Relaxed point defects in InGaN2 (I-42d)

Each is one defect in a periodic cell, named by the atoms that it adds and removes. Nearby atoms may have rearranged, and its site needn't be the most stable one. Unless it was free, the lattice is the bulk crystal's, which may come from another functional.

One interstitial H atom (Ga10HIn10N20), relaxed in r2SCAN with the lattice free:
41
Lattice="7.1883 -2.3655 -4.6848 2.4033 7.1968 -4.7247 2.4206 7.1661 4.6867" pbc="T T T"
In 9.58 4.823 -9.396
In 9.586 7.211 -7.042
Ga 7.243 4.764 -6.926
N 10.775 8.59 -5.868
N 5.988 3.776 -5.844
N 8.397 5.852 -5.839
In 7.206 2.413 -4.669
Ga 4.789 4.804 -4.682
Ga 9.583 4.82 -4.673
In 7.18 7.211 -4.68
Ga 9.572 9.596 -4.698
N 5.826 1.23 -3.497
N 3.763 3.603 -3.521
N 8.568 3.617 -3.498
N 5.812 6.001 -3.519
N 3.762 8.377 -3.536
N 8.57 8.395 -3.521
N 10.611 10.802 -3.53
In 2.369 4.786 -2.374
Ga 4.791 7.194 -2.354
In 7.201 9.602 -2.36
Ga 4.783 2.411 -2.342
In 7.177 4.807 -2.342
Ga 9.597 7.199 -2.349
N 3.588 1.345 -1.191
N 1.195 3.408 -1.177
N 3.563 6.181 -1.197
N 8.4 6.174 -1.169
N 5.995 8.227 -1.187
N 6.021 12.975 -1.209
N 5.966 3.444 -1.141
Ga 7.257 7.296 -0.051
Ga 2.367 2.363 0.001
In 4.627 4.743 -0.048
In 4.797 9.592 -0.012
H 6.741 5.218 0.456
N 6.29 5.893 1.091
N 3.381 3.553 1.197
N 3.446 8.367 1.161
Ga 2.375 4.772 2.366
In 4.763 7.176 2.362
